Relaxed structures from a DFT study of SiClI3 adsorbed on Si-terminated TaSi2(10-12)

They can include metastable forms and reference structures, such as a clean host or a free molecule. Learned potentials proposed many of the starting structures, and made any amorphous part.

A slab (ClI3Si61Ta27), relaxed in rev-vdW-DF2 with the first 45 atoms held:
92
Lattice="14.3049 0 0 -4.6427 10.6756 0 0 0 27.5" pbc="T T F"
Si 10.787 1.638 6
Si 6.519 2.264 6.038
Si -0.298 5.197 6
Si 9.74 5.822 6.038
Si 2.923 8.755 6
Si -1.344 9.381 6.038
Si 13.721 0.529 6.488
Si 2.636 4.087 6.488
Si 5.857 7.646 6.488
Ta 8.317 0.564 6.88
Si 4.068 1.101 6.86
Ta 11.538 4.123 6.88
Si 7.289 4.66 6.86
Ta 0.454 7.681 6.88
Si 10.509 8.218 6.86
Ta 0.257 3.004 7.31
Ta 3.478 6.563 7.31
Ta 6.698 10.121 7.31
Ta 1.67 0.107 7.74
Ta 4.891 3.665 7.74
Ta 8.112 7.224 7.74
Si 9.069 3.049 7.759
Si -2.015 6.607 7.759
Si 1.205 10.166 7.759
Si 12.182 1.921 8.132
Si 1.098 5.48 8.132
Si 4.319 9.038 8.132
Si 6.761 2.045 8.581
Si 2.493 2.671 8.62
Si 9.981 5.604 8.581
Si 5.714 6.229 8.62
Si -1.103 9.162 8.581
Si 8.935 9.788 8.62
Si 9.695 0.936 9.069
Si -1.389 4.494 9.069
Si 1.831 8.053 9.069
Si 0.042 1.508 9.442
Si 3.263 5.067 9.442
Si 6.483 8.625 9.442
Ta 4.291 0.971 9.461
Ta 7.512 4.53 9.461
Ta 10.733 8.088 9.461
Ta 10.536 3.411 9.891
Ta -0.548 6.97 9.891
Ta 2.672 10.528 9.891
Ta 11.95 0.512 10.302
Si 5.064 3.443 10.33
Ta 0.858 4.076 10.295
Si 8.263 6.996 10.315
Ta 4.086 7.63 10.297
Si -2.82 10.553 10.314
Si 8.171 2.327 10.708
Si 11.399 5.884 10.695
Si 0.316 9.444 10.698
Si 2.681 2.437 11.195
Si 12.78 3.084 11.17
Si 1.69 6.644 11.173
Si 4.911 10.197 11.177
Si 5.92 6.003 11.259
Si 9.144 9.572 11.261
Si 5.637 1.366 11.743
Si 8.858 4.914 11.723
Si -2.214 8.474 11.714
Ta 0.284 1.407 12.022
Ta 3.49 4.961 12.013
Ta 6.726 8.524 12.022
Si 10.422 1.907 12.189
Si -0.679 5.479 12.203
Si 2.541 9.033 12.201
Ta 3.319 0.226 12.394
Ta 9.767 7.343 12.392
Ta 6.533 3.79 12.46
Ta 7.915 0.903 12.845
Ta 11.14 4.473 12.834
Ta 0.051 8.026 12.839
Si 12.217 0.258 12.946
Si 1.139 3.815 12.931
Si 4.342 7.354 12.941
Si 3.998 2.68 13.21
Si 7.38 6.258 13.235
Si -3.706 9.782 13.244
Si 12.773 2.647 13.571
Si 8.93 3.277 13.592
Si 1.672 6.188 13.579
Si -2.212 6.87 13.618
Si 4.877 9.722 13.577
Si 1.01 10.398 13.615
I 6.274 3.09 15.668
I 5.066 6.888 16.594
I 2.352 3.896 16.651
Si 4.697 4.504 17.077
Cl 5.148 4.128 19.051

A slab (ClI3Si61Ta27), relaxed in rev-vdW-DF2 with the first 45 atoms held:
92
Lattice="14.3049 0 0 -4.6427 10.6756 0 0 0 27.5" pbc="T T F"
Si 10.787 1.638 6
Si 6.519 2.264 6.038
Si -0.298 5.197 6
Si 9.74 5.822 6.038
Si 2.923 8.755 6
Si -1.344 9.381 6.038
Si 13.721 0.529 6.488
Si 2.636 4.087 6.488
Si 5.857 7.646 6.488
Ta 8.317 0.564 6.88
Si 4.068 1.101 6.86
Ta 11.538 4.123 6.88
Si 7.289 4.66 6.86
Ta 0.454 7.681 6.88
Si 10.509 8.218 6.86
Ta 0.257 3.004 7.31
Ta 3.478 6.563 7.31
Ta 6.698 10.121 7.31
Ta 1.67 0.107 7.74
Ta 4.891 3.665 7.74
Ta 8.112 7.224 7.74
Si 9.069 3.049 7.759
Si -2.015 6.607 7.759
Si 1.205 10.166 7.759
Si 12.182 1.921 8.132
Si 1.098 5.48 8.132
Si 4.319 9.038 8.132
Si 6.761 2.045 8.581
Si 2.493 2.671 8.62
Si 9.981 5.604 8.581
Si 5.714 6.229 8.62
Si -1.103 9.162 8.581
Si 8.935 9.788 8.62
Si 9.695 0.936 9.069
Si -1.389 4.494 9.069
Si 1.831 8.053 9.069
Si 0.042 1.508 9.442
Si 3.263 5.067 9.442
Si 6.483 8.625 9.442
Ta 4.291 0.971 9.461
Ta 7.512 4.53 9.461
Ta 10.733 8.088 9.461
Ta 10.536 3.411 9.891
Ta -0.548 6.97 9.891
Ta 2.672 10.528 9.891
Ta 11.947 0.519 10.307
Si 5.046 3.444 10.312
Ta 0.865 4.074 10.304
Si 8.267 7.015 10.305
Ta 4.086 7.635 10.304
Si -2.818 10.56 10.309
Si 8.18 2.316 10.734
Si 11.401 5.887 10.692
Si 0.316 9.446 10.695
Si 12.777 3.081 11.174
Si 5.929 6.024 11.249
Si 1.699 6.644 11.173
Si 4.911 10.212 11.167
Si 2.71 2.463 11.25
Si 9.151 9.585 11.256
Si 5.679 1.366 11.714
Si 8.888 4.949 11.664
Si -2.215 8.482 11.717
Ta 0.293 1.412 12.025
Ta 3.514 4.969 12.023
Ta 6.739 8.528 12.012
Si 10.399 1.935 12.244
Si -0.679 5.481 12.202
Si 2.545 9.029 12.203
Ta 3.329 0.236 12.375
Ta 6.545 3.811 12.393
Ta 9.767 7.359 12.382
Ta 11.142 4.484 12.839
Ta 0.048 8.019 12.831
Si 12.214 0.268 12.948
Ta 7.939 0.907 12.943
Si 1.144 3.791 12.947
Si 4.362 7.349 12.948
Si 4.167 2.669 13.234
Si 7.373 6.24 13.235
Si -3.716 9.787 13.245
Si 4.943 9.7 13.537
Si 12.766 2.65 13.578
Si 8.863 3.449 13.583
Si 1.622 6.136 13.567
Si -2.22 6.871 13.617
Si 0.966 10.408 13.566
I 8.101 1.536 15.918
I 2.301 8.351 16.368
I 6.197 9.334 16.752
Si 3.877 10.043 17.21
Cl 3.657 10.472 19.213

A slab (ClI3Si61Ta27), relaxed in rev-vdW-DF2 with the first 45 atoms held:
92
Lattice="14.3049 0 0 -4.6427 10.6756 0 0 0 27.5" pbc="T T F"
Si 10.787 1.638 6
Si 6.519 2.264 6.038
Si -0.298 5.197 6
Si 9.74 5.822 6.038
Si 2.923 8.755 6
Si -1.344 9.381 6.038
Si 13.721 0.529 6.488
Si 2.636 4.087 6.488
Si 5.857 7.646 6.488
Ta 8.317 0.564 6.88
Si 4.068 1.101 6.86
Ta 11.538 4.123 6.88
Si 7.289 4.66 6.86
Ta 0.454 7.681 6.88
Si 10.509 8.218 6.86
Ta 0.257 3.004 7.31
Ta 3.478 6.563 7.31
Ta 6.698 10.121 7.31
Ta 1.67 0.107 7.74
Ta 4.891 3.665 7.74
Ta 8.112 7.224 7.74
Si 9.069 3.049 7.759
Si -2.015 6.607 7.759
Si 1.205 10.166 7.759
Si 12.182 1.921 8.132
Si 1.098 5.48 8.132
Si 4.319 9.038 8.132
Si 6.761 2.045 8.581
Si 2.493 2.671 8.62
Si 9.981 5.604 8.581
Si 5.714 6.229 8.62
Si -1.103 9.162 8.581
Si 8.935 9.788 8.62
Si 9.695 0.936 9.069
Si -1.389 4.494 9.069
Si 1.831 8.053 9.069
Si 0.042 1.508 9.442
Si 3.263 5.067 9.442
Si 6.483 8.625 9.442
Ta 4.291 0.971 9.461
Ta 7.512 4.53 9.461
Ta 10.733 8.088 9.461
Ta 10.536 3.411 9.891
Ta -0.548 6.97 9.891
Ta 2.672 10.528 9.891
Ta 11.95 0.518 10.305
Si 5.041 3.442 10.305
Ta 0.862 4.076 10.298
Si 8.269 7.004 10.307
Ta 4.086 7.634 10.302
Si -2.815 10.568 10.307
Si 8.178 2.322 10.696
Si 11.402 5.884 10.727
Si 0.316 9.444 10.692
Si 12.774 3.09 11.165
Si 5.924 6.025 11.246
Si 1.695 6.638 11.167
Si 4.917 10.199 11.175
Si 2.706 2.465 11.255
Si 9.145 9.585 11.255
Si 5.645 1.364 11.718
Si 8.893 4.926 11.719
Si -2.204 8.498 11.682
Ta 0.293 1.41 12.016
Ta 3.512 4.972 12.027
Ta 6.735 8.529 12.023
Si 10.419 1.919 12.216
Si -0.675 5.482 12.228
Si 2.542 9.035 12.206
Ta 3.326 0.238 12.383
Ta 6.535 3.799 12.367
Ta 9.768 7.367 12.379
Ta 7.909 0.893 12.835
Ta 0.05 8.034 12.833
Si 1.143 3.826 12.929
Ta 11.155 4.477 12.931
Si 4.36 7.374 12.946
Si 12.221 0.243 12.953
Si 4.147 2.668 13.245
Si 7.37 6.237 13.228
Si -3.701 9.788 13.236
Si 12.822 2.62 13.542
Si 8.789 3.252 13.548
Si 1.694 6.223 13.572
Si -2.22 6.952 13.59
Si 4.881 9.736 13.577
Si 0.998 10.424 13.616
I 10.516 4.497 15.843
I 0.203 4.036 16.656
Si -1.837 5.209 17.409
I -1.484 7.64 17.442
Cl 11.963 4.559 19.302

A slab (ClI3Si61Ta27), relaxed in rev-vdW-DF2 with the first 45 atoms held:
92
Lattice="14.3049 0 0 -4.6427 10.6756 0 0 0 27.5" pbc="T T F"
Si 10.787 1.638 6
Si 6.519 2.264 6.038
Si -0.298 5.197 6
Si 9.74 5.822 6.038
Si 2.923 8.755 6
Si -1.344 9.381 6.038
Si 13.721 0.529 6.488
Si 2.636 4.087 6.488
Si 5.857 7.646 6.488
Ta 8.317 0.564 6.88
Si 4.068 1.101 6.86
Ta 11.538 4.123 6.88
Si 7.289 4.66 6.86
Ta 0.454 7.681 6.88
Si 10.509 8.218 6.86
Ta 0.257 3.004 7.31
Ta 3.478 6.563 7.31
Ta 6.698 10.121 7.31
Ta 1.67 0.107 7.74
Ta 4.891 3.665 7.74
Ta 8.112 7.224 7.74
Si 9.069 3.049 7.759
Si -2.015 6.607 7.759
Si 1.205 10.166 7.759
Si 12.182 1.921 8.132
Si 1.098 5.48 8.132
Si 4.319 9.038 8.132
Si 6.761 2.045 8.581
Si 2.493 2.671 8.62
Si 9.981 5.604 8.581
Si 5.714 6.229 8.62
Si -1.103 9.162 8.581
Si 8.935 9.788 8.62
Si 9.695 0.936 9.069
Si -1.389 4.494 9.069
Si 1.831 8.053 9.069
Si 0.042 1.508 9.442
Si 3.263 5.067 9.442
Si 6.483 8.625 9.442
Ta 4.291 0.971 9.461
Ta 7.512 4.53 9.461
Ta 10.733 8.088 9.461
Ta 10.536 3.411 9.891
Ta -0.548 6.97 9.891
Ta 2.672 10.528 9.891
Ta 11.951 0.522 10.307
Si 5.04 3.441 10.301
Ta 0.863 4.078 10.303
Si 8.27 7.008 10.307
Ta 4.086 7.634 10.302
Si -2.812 10.564 10.305
Si 8.178 2.321 10.695
Si 11.404 5.887 10.73
Si 0.315 9.445 10.691
Si 12.775 3.083 11.143
Si 5.925 6.029 11.245
Si 1.697 6.634 11.155
Si 4.918 10.197 11.175
Si 2.705 2.465 11.257
Si 9.146 9.582 11.257
Si 5.643 1.365 11.718
Si 8.899 4.929 11.705
Si -2.209 8.492 11.691
Ta 0.296 1.406 12.012
Ta 3.514 4.97 12.028
Ta 6.736 8.528 12.025
Si 10.42 1.911 12.224
Si -0.676 5.493 12.224
Si 2.543 9.036 12.206
Ta 3.324 0.237 12.382
Ta 6.53 3.802 12.362
Ta 9.767 7.362 12.385
Ta 7.906 0.887 12.832
Ta 0.049 8.038 12.828
Si 12.227 0.254 12.95
Si 1.132 3.843 12.94
Ta 11.162 4.467 12.933
Si 4.366 7.374 12.946
Si 4.145 2.667 13.244
Si 7.376 6.235 13.226
Si -3.704 9.789 13.24
Si 12.877 2.648 13.526
Si 8.773 3.251 13.514
Si 1.728 6.259 13.557
Si -2.218 6.944 13.608
Si 4.882 9.736 13.579
Si 0.996 10.426 13.617
I 10.49 4.242 15.811
I -0.593 1.917 16.616
I -0.106 5.909 16.762
Si -1.658 4.073 17.289
Cl 12.145 3.99 19.292

A slab (ClI3Si61Ta27), relaxed in rev-vdW-DF2 with the first 45 atoms held:
92
Lattice="14.3049 0 0 -4.6427 10.6756 0 0 0 27.5" pbc="T T F"
Si 10.787 1.638 6
Si 6.519 2.264 6.038
Si -0.298 5.197 6
Si 9.74 5.822 6.038
Si 2.923 8.755 6
Si -1.344 9.381 6.038
Si 13.721 0.529 6.488
Si 2.636 4.087 6.488
Si 5.857 7.646 6.488
Ta 8.317 0.564 6.88
Si 4.068 1.101 6.86
Ta 11.538 4.123 6.88
Si 7.289 4.66 6.86
Ta 0.454 7.681 6.88
Si 10.509 8.218 6.86
Ta 0.257 3.004 7.31
Ta 3.478 6.563 7.31
Ta 6.698 10.121 7.31
Ta 1.67 0.107 7.74
Ta 4.891 3.665 7.74
Ta 8.112 7.224 7.74
Si 9.069 3.049 7.759
Si -2.015 6.607 7.759
Si 1.205 10.166 7.759
Si 12.182 1.921 8.132
Si 1.098 5.48 8.132
Si 4.319 9.038 8.132
Si 6.761 2.045 8.581
Si 2.493 2.671 8.62
Si 9.981 5.604 8.581
Si 5.714 6.229 8.62
Si -1.103 9.162 8.581
Si 8.935 9.788 8.62
Si 9.695 0.936 9.069
Si -1.389 4.494 9.069
Si 1.831 8.053 9.069
Si 0.042 1.508 9.442
Si 3.263 5.067 9.442
Si 6.483 8.625 9.442
Ta 4.291 0.971 9.461
Ta 7.512 4.53 9.461
Ta 10.733 8.088 9.461
Ta 10.536 3.411 9.891
Ta -0.548 6.97 9.891
Ta 2.672 10.528 9.891
Ta 11.952 0.513 10.298
Si 5.045 3.439 10.309
Ta 0.864 4.072 10.3
Si 8.279 7.005 10.333
Ta 4.082 7.632 10.296
Si -2.819 10.558 10.316
Si 8.18 2.327 10.696
Si 11.393 5.887 10.702
Si 0.319 9.44 10.695
Si 12.77 3.087 11.174
Si 5.913 6.001 11.209
Si 1.696 6.642 11.17
Si 4.907 10.205 11.175
Si 2.702 2.458 11.261
Si 9.126 9.562 11.293
Si 5.659 1.358 11.708
Si 8.857 4.93 11.737
Si -2.218 8.453 11.733
Ta 0.279 1.425 12.018
Ta 3.509 4.967 12.02
Ta 6.702 8.521 12.009
Si 10.396 1.922 12.2
Si -0.664 5.466 12.191
Si 2.544 9.036 12.202
Ta 3.347 0.229 12.381
Ta 6.543 3.784 12.381
Ta 9.756 7.343 12.469
Ta 7.916 0.912 12.841
Ta 11.132 4.466 12.837
Ta 0.056 8.027 12.84
Si 12.174 0.254 12.944
Si 1.134 3.822 12.946
Si 4.362 7.371 12.939
Si 4.167 2.668 13.237
Si 7.244 6.225 13.232
Si -3.626 9.881 13.198
Si 12.743 2.619 13.578
Si 8.876 3.3 13.618
Si 1.695 6.205 13.572
Si -2.158 6.81 13.614
Si 4.878 9.734 13.582
Si 1.016 10.428 13.618
I 9.397 8.221 15.389
I 5.41 7.422 16.655
Si 7.809 6.955 17.095
I 8.211 4.524 17.209
Cl 8.281 7.794 18.928
